Relaxed structures from a DFT study of N on O's site in amorphous In-Ga-Zn oxide (In:Ga:Zn = 1:4:1)

They can include metastable forms and reference structures, such as a clean host or a free molecule. Learned potentials proposed many of the starting structures, and made any amorphous part.

A periodic cell (Ga48In12NO101Zn12, charge +1), relaxed in r2SCAN:
174
Lattice="12.821 0 0 0 12.821 0 0 0 12.821" pbc="T T T"
Zn 10.321 12.37 0.026
O 6.138 2.03 0.154
O 6.105 5.016 0.152
O 10.461 8.812 0.178
Ga 4.453 1.317 0.277
O 10.9 1.548 0.267
O 12.124 11.247 0.344
O 8.786 3.748 0.545
In 3.814 11.203 0.504
Ga 12.697 1.648 0.649
O 1.323 4.93 0.601
O 10.659 6.079 0.709
In 4.6 6.38 0.691
O 2.845 7.443 0.662
O 0.335 7.953 0.748
Ga 6.925 3.499 0.853
Zn 7.727 7.243 0.956
O 3.308 2.785 1.288
O 7.766 9.175 1.277
Ga 11.465 7.604 1.421
Ga 9.483 9.739 1.442
O 1.907 10.393 1.402
O 0.817 0.368 1.583
O 3.887 0.2 1.721
Ga 9.536 5.009 1.735
Ga 7.977 12.725 1.692
Ga 1.848 8.603 1.752
Ga 0.391 11.419 1.829
N 9.555 11.572 1.846
O 5.965 7.462 1.907
Zn 10.069 2.169 1.963
O 0.047 2.884 2.089
O 4.637 10.111 2.151
Ga 0.506 4.697 2.252
O 8.322 1.603 2.4
Ga 6.286 9.286 2.392
Zn 2.382 1.204 2.465
O 8.36 6.141 2.583
O 6.626 3.777 2.662
O 4.197 5.542 2.74
O 12.396 6.251 2.712
O 10.603 8.731 2.679
O 6.563 12.331 2.747
O 10.454 3.897 2.841
Zn 3.463 3.754 3.023
Zn 6.225 5.649 2.95
O 9.993 11.297 3.246
O 11.019 1.048 3.256
Zn 5.049 0.693 3.387
O 1.86 8.044 3.507
O 1.698 4.506 3.611
O 12.705 11.021 3.571
Ga 12.557 1.903 3.653
Ga 7.545 2.57 3.755
Ga 4.059 10.376 3.918
O 3.591 2.01 3.991
Ga 11.19 9.915 4.027
O 6.864 9.985 4.053
O 1.212 0.964 4.204
In 3.437 6.826 4.231
Ga 12.132 6.787 4.429
O 2.388 10.905 4.448
O 4.48 8.641 4.502
Ga 6.971 11.829 4.518
Ga 10.235 12.707 4.456
O 6.308 1.62 4.656
Ga 10.463 4.045 4.7
O 6.309 6.446 4.725
In 8.489 6.371 4.735
O 4.905 11.864 4.731
O 10.518 5.968 4.77
O 8.611 3.574 4.936
O 12.17 8.518 4.931
Ga 0.917 12.103 5.012
O 8.512 12.787 5.044
O 12.113 3.053 5.055
In 1.272 9.319 5.19
Zn 1.1 4.33 5.414
O 8.4 8.229 5.545
Ga 2.805 1.573 5.627
In 6.346 8.674 5.621
O 10.411 10.554 5.605
O 11.609 0.203 5.746
O 2.753 5.758 5.914
O 0.079 6.037 6.068
Zn 5.752 2.396 6.294
O 0.357 10.895 6.347
Ga 6.002 5.765 6.433
O 1.964 0.108 6.452
O 2.212 3.123 6.502
Ga 11.554 1.931 6.638
O 5.087 4.224 6.583
O 10.471 4.233 6.626
O 2.457 8.331 6.608
Ga 4.771 12.028 6.613
O 4.345 1.081 6.741
O 7.806 5.459 6.715
O 6.666 11.993 6.694
O 9.76 1.846 6.931
O 5.058 10.006 6.897
Ga 8.769 3.459 6.975
In 9.725 9.001 6.952
Ga 11.379 11.463 7.027
O 5.393 7.348 7.132
In 8.297 0.397 7.153
Ga 11.324 5.746 7.155
Ga 1.571 6.796 7.22
Ga 3.397 4.432 7.283
Ga 4.042 8.568 7.532
O 7.263 2.327 7.57
O 10.026 6.964 7.704
O 12.589 2.591 7.933
O 9.702 11.929 7.984
O 7.981 9.406 8.061
O 11.314 9.85 8.104
Ga 1.285 12.379 8.061
O 12.295 12.611 8.302
O 2.522 5.701 8.421
Ga 8.595 5.941 8.352
O 0.461 7.802 8.373
Zn 1.621 2.578 8.473
In 6.383 10.781 8.54
O 4.486 11.904 8.635
O 12.106 5.274 8.713
Zn 4.221 1.121 8.763
O 3.562 3.274 8.831
O 8.68 4.156 8.801
Ga 0.149 9.544 8.816
O 1.569 10.747 8.884
O 2.222 0.778 9.231
O 3.787 8.841 9.31
Ga 7.211 3.009 9.414
Ga 11.986 3.641 9.542
O 7.646 6.811 9.643
O 7.522 12.18 9.633
Ga 7.948 8.609 9.747
Ga 9.214 11.425 9.704
Zn 12.446 6.794 9.817
Ga 11.559 0.45 9.854
O 5.641 1.848 9.876
O 11.013 2.151 10.041
O 0.98 3.631 10.053
Ga 2.066 5.096 10.111
In 3.295 10.862 10.08
O 6.112 4.391 10.188
O 6.395 9.461 10.229
Ga 4.523 3.323 10.466
O 9.291 9.693 10.455
O 8.111 2.114 10.738
O 10.893 7.355 10.734
O 12.524 9.81 10.704
Ga 4.891 8.579 10.8
O 10.43 12.182 10.829
O 1.209 6.514 10.928
O 0.123 0.185 11.021
Ga 1.876 0.929 11.119
O 10.781 4.504 11.09
Ga 6.713 5.813 11.243
Ga 10.867 9.117 11.252
In 6.816 0.534 11.356
O 3.347 4.6 11.427
O 3.468 1.993 11.566
In 9.794 2.764 11.648
O 5.325 7.031 11.583
Ga 10.079 6.052 11.738
Ga 0.362 11.291 11.668
O 2.219 11.876 11.697
O 3.939 9.794 11.771
O 8.288 6.407 12.128
O 4.997 12.546 12.13
O 1.073 2.233 12.27
Ga 2.391 3.477 12.649
Ga 1.35 6.639 12.705
O 8.288 12.72 12.716

A periodic cell (Ga48In12NO101Zn12, charge +1), relaxed in HSE06:
174
Lattice="12.821 0 0 0 12.821 0 0 0 12.821" pbc="T T T"
Zn 10.32 12.376 0.027
O 6.131 2.047 0.154
O 6.097 5.035 0.163
O 10.486 8.829 0.188
Ga 4.458 1.315 0.278
O 10.902 1.56 0.266
O 12.142 11.259 0.336
In 3.829 11.206 0.496
O 8.779 3.752 0.553
O 1.329 4.922 0.607
Ga 12.697 1.659 0.651
O 10.635 6.096 0.725
In 4.612 6.405 0.701
O 2.85 7.436 0.654
Ga 6.918 3.513 0.849
O 0.346 7.93 0.757
Zn 7.734 7.243 0.959
O 3.304 2.782 1.288
O 7.78 9.176 1.278
Ga 11.471 7.606 1.425
Ga 9.494 9.738 1.449
O 1.92 10.391 1.388
O 0.814 0.377 1.582
O 3.889 0.199 1.718
Ga 9.523 5.013 1.744
Ga 1.857 8.604 1.739
Ga 7.993 12.726 1.704
Ga 0.409 11.424 1.814
O 5.968 7.475 1.902
N 9.565 11.565 1.863
Zn 10.067 2.182 1.963
O 0.029 2.89 2.091
O 4.652 10.122 2.148
Ga 0.507 4.695 2.253
O 8.329 1.596 2.419
Ga 6.296 9.292 2.377
Zn 2.384 1.2 2.464
O 8.354 6.147 2.597
O 6.633 3.781 2.658
O 4.197 5.556 2.749
O 12.398 6.244 2.722
O 10.613 8.736 2.682
O 6.571 12.329 2.743
O 10.438 3.908 2.849
Zn 3.457 3.756 3.016
Zn 6.226 5.653 2.955
O 10.046 11.318 3.22
O 11.01 1.067 3.264
Zn 5.053 0.691 3.395
O 1.892 8.061 3.493
O 1.692 4.488 3.609
O 12.732 11.017 3.555
Ga 12.55 1.908 3.655
Ga 7.542 2.577 3.754
Ga 4.075 10.372 3.916
O 3.582 1.999 3.997
Ga 11.218 9.921 4.023
O 6.861 9.969 4.045
O 1.197 0.961 4.2
In 3.435 6.833 4.228
Ga 12.119 6.784 4.434
Ga 10.226 12.717 4.445
O 4.474 8.64 4.511
O 2.41 10.905 4.453
Ga 6.971 11.809 4.498
O 6.304 1.636 4.654
Ga 10.446 4.049 4.704
In 8.488 6.403 4.742
O 6.32 6.451 4.725
O 4.935 11.847 4.745
O 10.502 5.975 4.766
O 8.606 3.561 4.944
O 12.21 8.518 4.899
Ga 0.937 12.097 4.997
O 8.505 12.744 5.043
O 12.096 3.053 5.056
In 1.292 9.323 5.181
Zn 1.103 4.34 5.414
Ga 2.807 1.572 5.634
O 8.374 8.238 5.575
In 6.329 8.673 5.617
O 10.42 10.529 5.598
O 11.575 0.202 5.747
O 2.744 5.774 5.906
O 0.064 6.039 6.075
Zn 5.751 2.394 6.304
O 0.358 10.899 6.319
O 1.95 0.119 6.448
Ga 6.002 5.768 6.425
O 2.216 3.127 6.5
Ga 11.542 1.929 6.627
O 5.08 4.235 6.58
O 10.457 4.243 6.621
O 2.448 8.341 6.619
Ga 4.797 12.023 6.626
O 4.343 1.067 6.744
O 7.801 5.47 6.706
O 6.674 11.999 6.742
O 9.752 1.85 6.925
O 5.074 10.003 6.906
Ga 8.762 3.457 6.974
In 9.712 9.014 6.959
Ga 11.377 11.461 7.013
In 8.309 0.395 7.135
O 5.381 7.346 7.117
Ga 11.314 5.744 7.162
Ga 1.563 6.804 7.221
Ga 3.395 4.436 7.28
Ga 4.044 8.573 7.528
O 7.266 2.317 7.575
O 10.016 6.968 7.691
O 12.576 2.58 7.926
O 9.695 11.933 7.988
O 7.999 9.431 8.086
O 11.318 9.851 8.084
Ga 1.277 12.381 8.054
Ga 8.586 5.946 8.342
O 12.29 12.605 8.295
O 2.502 5.692 8.409
O 0.457 7.799 8.385
Zn 1.617 2.576 8.463
In 6.391 10.79 8.561
O 4.482 11.884 8.644
O 12.071 5.266 8.726
Zn 4.22 1.103 8.771
O 3.56 3.284 8.83
O 8.658 4.161 8.786
Ga 0.14 9.542 8.813
O 1.559 10.746 8.87
O 2.217 0.778 9.222
O 3.787 8.836 9.307
Ga 7.21 3.004 9.419
Ga 11.983 3.625 9.529
O 7.656 6.816 9.641
Ga 9.214 11.419 9.708
O 7.521 12.155 9.683
Ga 11.555 0.449 9.846
Zn 12.45 6.779 9.828
Ga 7.952 8.612 9.753
O 5.639 1.847 9.879
O 11.009 2.148 10.045
O 0.972 3.626 10.037
Ga 2.068 5.079 10.102
In 3.276 10.842 10.064
O 6.114 4.383 10.205
O 6.393 9.448 10.22
Ga 4.521 3.315 10.46
O 9.302 9.685 10.46
O 8.108 2.119 10.749
O 12.518 9.812 10.697
O 10.902 7.346 10.759
Ga 4.89 8.581 10.797
O 10.433 12.182 10.823
O 1.214 6.488 10.934
O 0.128 0.183 10.998
Ga 1.877 0.922 11.111
O 10.76 4.498 11.106
Ga 6.703 5.816 11.245
Ga 10.871 9.108 11.257
In 6.827 0.535 11.374
O 3.337 4.575 11.415
O 3.467 1.977 11.568
In 9.791 2.764 11.649
O 5.318 7.035 11.584
Ga 10.072 6.047 11.749
Ga 0.356 11.297 11.65
O 2.216 11.869 11.672
O 3.949 9.812 11.756
O 8.279 6.403 12.126
O 5.02 12.549 12.154
O 1.075 2.226 12.267
Ga 2.392 3.465 12.647
Ga 1.359 6.624 12.705
O 8.288 12.724 12.733

A periodic cell (Ga48In12O102Zn12), relaxed in r2SCAN:
174
Lattice="12.821 0 0 0 12.821 0 0 0 12.821" pbc="T T T"
O 8.36 12.539 0.034
O 10.865 1.605 0.174
O 6.157 2.021 0.154
O 6.101 5.058 0.23
O 11.909 11.392 0.223
Ga 4.474 1.28 0.264
O 8.758 3.821 0.524
O 0.281 7.821 0.477
O 10.43 9.008 0.493
In 3.655 11.203 0.478
Ga 12.666 1.632 0.619
O 1.416 4.889 0.594
O 10.601 6.27 0.85
In 4.587 6.455 0.782
O 2.785 7.446 0.817
Ga 6.913 3.501 0.884
Zn 7.668 7.471 0.905
O 7.687 9.437 1.243
O 3.341 2.741 1.275
O 1.716 10.411 1.271
O 0.722 0.284 1.522
Ga 11.548 7.769 1.507
O 3.86 0.168 1.704
Ga 9.487 5.087 1.715
Ga 1.462 8.635 1.8
Ga 9.374 9.849 1.779
Ga 0.122 11.307 1.818
Ga 8.065 12.688 1.822
Zn 10.027 2.247 1.888
O 5.944 7.613 1.898
O 12.793 2.925 2.028
O 4.52 10.181 2.145
Ga 0.567 4.696 2.229
O 8.278 1.622 2.325
Ga 6.19 9.443 2.345
Zn 2.318 1.109 2.425
O 8.264 6.26 2.445
O 12.421 9.223 2.446
O 9.526 11.561 2.441
O 6.657 3.763 2.712
O 12.484 6.251 2.746
O 4.295 5.518 2.804
O 6.589 12.229 2.783
O 10.319 3.955 2.854
Zn 3.526 3.7 3.009
Zn 6.323 5.66 3.003
O 10.964 1.064 3.136
O 9.99 8.661 3.141
Zn 5.06 0.586 3.404
Ga 12.468 1.952 3.592
O 1.752 4.463 3.598
O 1.807 8.031 3.559
O 12.199 11.455 3.596
Ga 7.569 2.517 3.775
Ga 3.844 10.387 3.864
O 3.651 1.935 3.951
Ga 11.389 9.669 4.026
O 6.91 9.903 4.03
O 1.167 1.056 4.129
Ga 10.414 12.395 4.11
In 3.348 6.794 4.169
In 8.761 7.217 4.239
O 2.101 10.915 4.198
Ga 12.205 6.71 4.482
O 4.316 8.685 4.531
Ga 7.077 11.742 4.538
O 6.386 1.488 4.689
Ga 10.318 4.163 4.711
O 10.461 6.09 4.714
O 6.579 6.592 4.68
O 4.752 11.777 4.734
O 8.709 12.638 4.865
O 12.038 3.122 4.981
O 8.63 3.378 5.019
Ga 0.738 12.215 4.959
O 12.219 8.408 5.149
In 1.321 9.307 5.273
Zn 1.085 4.273 5.4
O 10.46 10.525 5.437
O 11.656 0.234 5.637
Ga 2.871 1.54 5.579
In 6.211 8.641 5.556
O 2.696 5.79 5.894
O 8.28 8.306 5.877
O 0.063 5.963 6.135
Zn 5.799 2.408 6.276
O 5.117 4.26 6.32
Ga 6.184 5.749 6.298
O 0.35 10.921 6.295
O 1.954 0.111 6.36
O 2.322 3.123 6.427
Ga 11.561 1.937 6.513
O 6.742 11.945 6.54
O 10.452 4.312 6.624
Ga 4.835 12.002 6.586
O 4.399 1.052 6.723
O 2.427 8.352 6.739
In 8.389 0.432 6.906
O 7.805 5.276 6.907
Ga 11.372 11.504 6.919
Ga 8.774 3.491 7.042
O 5.344 7.239 7.036
In 9.775 9.033 7.048
O 5.143 9.937 6.967
O 9.837 1.885 7.078
Ga 3.491 4.487 7.176
Ga 11.302 5.783 7.237
Ga 1.534 6.785 7.274
O 7.294 2.292 7.586
Ga 4.078 8.484 7.563
O 12.713 2.609 7.734
O 10.027 6.983 7.843
O 9.694 11.919 7.812
Ga 1.282 12.365 7.977
O 11.337 9.933 8.099
O 12.3 12.676 8.188
Zn 1.784 2.531 8.317
O 2.576 5.686 8.384
O 8.266 9.648 8.406
Ga 8.586 5.904 8.455
O 0.394 7.774 8.45
In 6.403 10.743 8.589
O 4.523 11.88 8.592
Zn 4.312 1.102 8.743
O 3.72 3.297 8.736
O 12.125 5.277 8.776
O 1.541 10.745 8.85
Ga 0.116 9.529 8.893
O 8.766 4.107 8.955
O 2.27 0.752 9.151
Ga 12.176 3.551 9.308
O 3.807 8.824 9.321
Ga 7.285 2.937 9.467
Ga 9.203 11.279 9.517
Ga 11.535 0.515 9.718
O 7.63 6.859 9.679
O 7.527 12.12 9.674
O 5.7 1.81 9.904
O 1.121 3.514 9.922
O 11.103 2.256 9.981
Zn 12.415 6.761 9.967
Ga 8.042 8.622 9.989
In 3.268 10.86 10.035
Ga 2.147 5.029 10.056
O 6.197 4.347 10.275
O 6.403 9.419 10.28
Ga 4.586 3.297 10.445
O 10.358 12.256 10.583
O 9.328 9.754 10.734
O 8.189 2.018 10.795
Ga 4.877 8.579 10.835
O 12.52 9.88 10.767
O 0.102 0.239 10.902
O 1.286 6.416 10.886
O 10.962 7.497 10.941
Ga 1.859 0.986 11.033
O 10.784 4.683 11.234
Ga 6.694 5.824 11.312
In 6.892 0.445 11.418
O 3.395 4.541 11.386
O 3.486 1.957 11.531
Ga 10.914 9.237 11.54
In 9.834 2.931 11.551
O 5.274 7.023 11.625
O 2.195 11.931 11.642
O 3.884 9.812 11.744
Ga 0.34 11.397 11.665
Ga 10.068 6.194 11.872
O 8.249 6.589 12.136
O 5.038 12.505 12.158
O 1.08 2.229 12.26
Zn 10.27 12.492 12.526
Ga 2.439 3.438 12.636
Ga 1.453 6.589 12.664

A periodic cell (Ga48In12NO101Zn12, net moment 1 μB), relaxed in r2SCAN:
174
Lattice="12.821 0 0 0 12.821 0 0 0 12.821" pbc="T T T"
O 8.321 12.656 0.029
O 6.048 4.951 0.134
O 10.874 1.581 0.21
Ga 4.451 1.301 0.32
O 11.856 11.367 0.263
O 6.276 1.871 0.533
O 0.275 7.792 0.507
O 10.432 8.913 0.463
In 3.637 11.2 0.468
Ga 12.686 1.587 0.648
O 8.779 3.777 0.579
O 1.427 4.875 0.599
In 4.538 6.333 0.734
O 10.651 6.2 0.839
O 2.795 7.426 0.789
Ga 6.934 3.57 0.95
Zn 7.667 7.34 0.86
O 7.65 9.294 1.139
O 3.539 2.848 1.211
O 1.691 10.384 1.224
Ga 7.382 0.549 1.398
Ga 11.544 7.73 1.546
O 3.77 0.144 1.65
O 0.699 0.225 1.561
Ga 9.534 5.06 1.747
Ga 9.334 9.709 1.703
O 5.917 7.481 1.847
Ga 1.476 8.62 1.787
Zn 10.052 2.215 1.937
Ga 0.094 11.245 1.855
O 12.805 2.908 2.028
O 4.511 10.159 2.118
Ga 0.568 4.68 2.231
Ga 6.128 9.302 2.238
O 8.28 6.218 2.441
O 12.411 9.253 2.437
O 8.318 1.676 2.484
Zn 2.308 0.904 2.56
O 6.517 12.374 2.65
O 6.631 3.828 2.755
O 4.253 5.501 2.808
O 12.49 6.241 2.765
N 9.467 11.265 2.755
O 10.371 3.939 2.89
Zn 3.523 3.65 3.014
Zn 6.271 5.711 3.034
O 11.025 1.044 3.139
O 10.026 8.527 3.097
O 1.818 8.034 3.546
Ga 12.497 1.977 3.614
O 1.741 4.395 3.597
Zn 5.164 0.579 3.704
O 12.236 11.444 3.662
Ga 7.779 11.554 3.737
O 6.933 9.877 3.845
Ga 7.555 2.634 3.86
Ga 3.846 10.414 3.85
O 3.655 1.889 3.97
Ga 11.351 9.664 4.008
O 1.166 1.05 4.177
In 3.37 6.819 4.173
O 2.072 10.905 4.158
Ga 10.506 12.425 4.171
In 8.748 7.17 4.255
Ga 12.203 6.712 4.497
O 4.369 8.704 4.473
Ga 10.352 4.172 4.747
O 6.588 6.633 4.691
O 6.427 1.619 4.83
O 10.469 6.087 4.752
O 4.598 11.823 4.777
O 8.75 12.634 4.881
O 12.05 3.118 5.017
Ga 0.743 12.199 5.003
O 8.628 3.51 5.051
O 12.216 8.415 5.131
In 1.303 9.316 5.258
Zn 1.089 4.287 5.404
In 6.235 8.753 5.528
O 10.463 10.487 5.47
Ga 2.867 1.538 5.621
O 11.671 0.239 5.688
O 8.283 8.381 5.819
O 2.689 5.802 5.881
O 0.069 5.972 6.145
Ga 6.186 5.811 6.326
O 0.347 10.905 6.339
O 1.93 0.119 6.395
Zn 5.764 2.469 6.412
O 2.296 3.129 6.445
O 5.109 4.326 6.372
Ga 11.541 1.957 6.565
Ga 4.888 12.02 6.58
O 10.477 4.308 6.666
O 2.447 8.364 6.704
O 4.378 1.072 6.764
In 8.33 0.429 6.861
O 7.806 5.33 6.934
O 5.125 9.978 6.946
O 6.686 12.049 6.929
O 9.782 1.891 7.009
O 5.373 7.315 7.022
In 9.776 9.039 7.042
Ga 11.369 11.512 6.96
Ga 8.772 3.529 7.059
Ga 3.463 4.5 7.183
Ga 11.317 5.79 7.257
Ga 1.543 6.81 7.257
O 7.296 2.379 7.642
Ga 4.087 8.525 7.553
O 12.657 2.623 7.818
O 10.037 7.006 7.832
O 9.703 11.965 7.812
Ga 1.289 12.367 8.013
O 11.301 9.952 8.162
O 12.309 12.662 8.24
Zn 1.724 2.554 8.354
O 2.542 5.691 8.381
O 0.396 7.804 8.423
O 8.285 9.657 8.409
Ga 8.604 5.939 8.472
In 6.398 10.785 8.616
O 3.667 3.304 8.74
O 4.469 11.857 8.684
Zn 4.277 1.049 8.779
O 12.128 5.292 8.8
Ga 0.103 9.549 8.9
O 1.529 10.739 8.868
O 8.799 4.155 8.99
O 2.238 0.777 9.186
O 3.797 8.782 9.326
Ga 12.107 3.586 9.419
Ga 7.286 2.996 9.469
Ga 9.259 11.249 9.494
O 7.631 6.881 9.696
O 7.596 12.07 9.731
Ga 11.547 0.496 9.767
O 5.685 1.812 9.904
Zn 12.448 6.799 9.944
O 11.047 2.219 9.999
O 1.075 3.527 9.99
Ga 8.04 8.648 9.981
In 3.244 10.805 10.047
Ga 2.117 5.034 10.055
O 6.151 4.376 10.191
O 6.396 9.424 10.273
Ga 4.555 3.311 10.408
O 10.366 12.229 10.619
O 9.341 9.735 10.747
Ga 4.887 8.56 10.834
O 12.53 9.861 10.796
O 8.09 2.117 10.888
O 1.293 6.443 10.884
O 10.959 7.448 10.92
O 0.092 0.241 10.986
Ga 1.872 0.964 11.069
O 10.867 4.592 11.241
In 6.868 0.41 11.263
Ga 6.706 5.808 11.251
O 3.387 4.562 11.374
O 3.528 1.961 11.536
Ga 10.922 9.189 11.526
In 9.829 2.883 11.601
O 5.316 7.016 11.637
O 2.197 11.912 11.65
Ga 0.323 11.381 11.726
O 3.915 9.804 11.755
Ga 10.128 6.114 11.862
O 8.288 6.407 12.135
O 5.124 12.557 12.235
O 1.146 2.185 12.334
Ga 2.476 3.442 12.644
Zn 10.233 12.489 12.559
Ga 1.442 6.575 12.665

A periodic cell (Ga48In12NO101Zn12, net moment 1 μB), relaxed in HSE06:
174
Lattice="12.821 0 0 0 12.821 0 0 0 12.821" pbc="T T T"
O 8.318 12.676 0.039
O 10.873 1.599 0.208
O 6.031 4.975 0.157
Ga 4.453 1.291 0.312
O 11.87 11.385 0.259
O 0.283 7.772 0.518
O 10.446 8.94 0.457
In 3.638 11.193 0.459
Ga 12.684 1.601 0.641
O 6.263 1.891 0.55
O 8.757 3.794 0.584
O 1.434 4.865 0.607
In 4.546 6.369 0.751
O 2.795 7.421 0.778
O 10.616 6.232 0.862
Zn 7.665 7.345 0.879
Ga 6.92 3.588 0.961
O 3.523 2.831 1.213
O 7.659 9.301 1.154
O 1.696 10.384 1.234
Ga 7.372 0.573 1.398
Ga 11.544 7.741 1.539
O 3.744 0.131 1.608
O 0.69 0.245 1.562
Ga 9.344 9.704 1.708
Ga 9.518 5.062 1.753
Ga 1.47 8.621 1.787
Ga 0.105 11.261 1.844
Zn 10.053 2.214 1.949
O 5.915 7.502 1.857
O 12.783 2.91 2.027
O 4.521 10.174 2.119
Ga 0.571 4.671 2.234
Ga 6.135 9.319 2.241
O 12.413 9.245 2.429
O 8.309 1.695 2.486
O 8.276 6.225 2.459
Zn 2.314 0.913 2.55
O 6.527 12.397 2.658
O 6.625 3.843 2.765
O 4.247 5.525 2.823
O 12.5 6.225 2.775
N 9.473 11.256 2.768
O 10.354 3.944 2.892
Zn 3.525 3.655 3.007
O 11.021 1.031 3.144
Zn 6.266 5.725 3.051
O 10.035 8.528 3.096
O 1.84 8.047 3.541
Ga 12.495 1.963 3.606
O 1.737 4.361 3.593
Zn 5.183 0.585 3.743
O 12.249 11.435 3.651
Ga 7.778 11.559 3.733
O 6.921 9.894 3.85
Ga 7.554 2.652 3.862
Ga 3.859 10.416 3.853
O 3.651 1.875 3.972
Ga 11.366 9.663 4.001
O 1.16 1.039 4.17
In 3.374 6.838 4.183
O 2.091 10.9 4.176
Ga 10.51 12.412 4.178
In 8.762 7.174 4.256
Ga 12.199 6.709 4.497
O 4.377 8.708 4.483
Ga 10.348 4.169 4.746
O 6.605 6.638 4.706
O 6.431 1.646 4.839
O 10.469 6.087 4.753
O 4.607 11.818 4.79
O 8.752 12.614 4.889
O 12.034 3.102 5.006
Ga 0.752 12.193 4.996
O 8.628 3.514 5.056
O 12.243 8.414 5.108
In 1.314 9.318 5.256
Zn 1.105 4.294 5.401
In 6.244 8.751 5.525
O 10.48 10.479 5.466
Ga 2.873 1.533 5.623
O 11.666 0.225 5.686
O 8.293 8.402 5.793
O 2.685 5.812 5.874
O 0.064 5.974 6.149
Ga 6.188 5.817 6.334
O 0.358 10.905 6.329
O 1.92 0.13 6.396
Zn 5.77 2.473 6.434
O 2.307 3.131 6.442
O 5.109 4.338 6.385
Ga 11.534 1.946 6.54
Ga 4.902 12.02 6.588
O 10.474 4.306 6.66
O 2.446 8.367 6.706
O 4.378 1.065 6.768
In 8.348 0.419 6.858
O 7.797 5.325 6.947
O 5.148 9.98 6.945
O 9.78 1.887 6.998
O 5.372 7.324 7.013
In 9.762 9.047 7.04
Ga 11.376 11.499 6.955
O 6.687 12.078 6.966
Ga 8.772 3.526 7.061
Ga 3.463 4.504 7.182
Ga 11.309 5.788 7.252
Ga 1.541 6.815 7.26
Ga 4.094 8.537 7.544
O 7.306 2.378 7.653
O 12.66 2.59 7.792
O 10.028 7.005 7.81
O 9.704 11.951 7.813
Ga 1.281 12.361 8.008
O 11.311 9.932 8.132
O 12.305 12.646 8.242
Zn 1.74 2.538 8.342
O 2.531 5.682 8.372
O 0.401 7.792 8.442
O 8.272 9.655 8.393
Ga 8.607 5.935 8.473
In 6.4 10.791 8.623
O 3.673 3.312 8.738
O 4.465 11.836 8.687
Zn 4.284 1.026 8.789
O 12.084 5.274 8.806
Ga 0.098 9.537 8.898
O 1.521 10.732 8.862
O 8.796 4.154 8.984
O 2.238 0.765 9.183
O 3.802 8.784 9.318
Ga 12.121 3.554 9.364
Ga 7.292 2.997 9.475
Ga 9.256 11.255 9.499
O 7.646 6.878 9.699
Ga 11.547 0.5 9.761
O 7.593 12.05 9.755
O 5.687 1.812 9.906
O 11.055 2.225 10.001
O 1.074 3.52 9.954
Ga 2.119 5.017 10.046
Zn 12.442 6.767 9.955
Ga 8.033 8.648 9.96
In 3.23 10.792 10.034
O 6.158 4.366 10.221
O 6.393 9.416 10.256
Ga 4.556 3.302 10.401
O 10.367 12.235 10.614
O 9.346 9.724 10.715
Ga 4.886 8.565 10.826
O 12.516 9.863 10.787
O 8.099 2.112 10.885
O 1.289 6.409 10.893
O 10.958 7.438 10.935
O 0.095 0.24 10.971
Ga 1.875 0.952 11.066
In 6.883 0.409 11.267
O 10.825 4.605 11.285
Ga 6.691 5.813 11.265
O 3.378 4.532 11.361
O 3.528 1.941 11.535
Ga 10.914 9.18 11.513
In 9.827 2.892 11.599
O 5.303 7.023 11.635
O 2.187 11.897 11.634
O 3.924 9.821 11.738
Ga 0.311 11.384 11.709
Ga 10.101 6.128 11.884
O 8.265 6.425 12.142
O 5.156 12.562 12.242
O 1.143 2.184 12.318
Ga 2.476 3.43 12.643
Zn 10.233 12.512 12.55
Ga 1.446 6.559 12.669
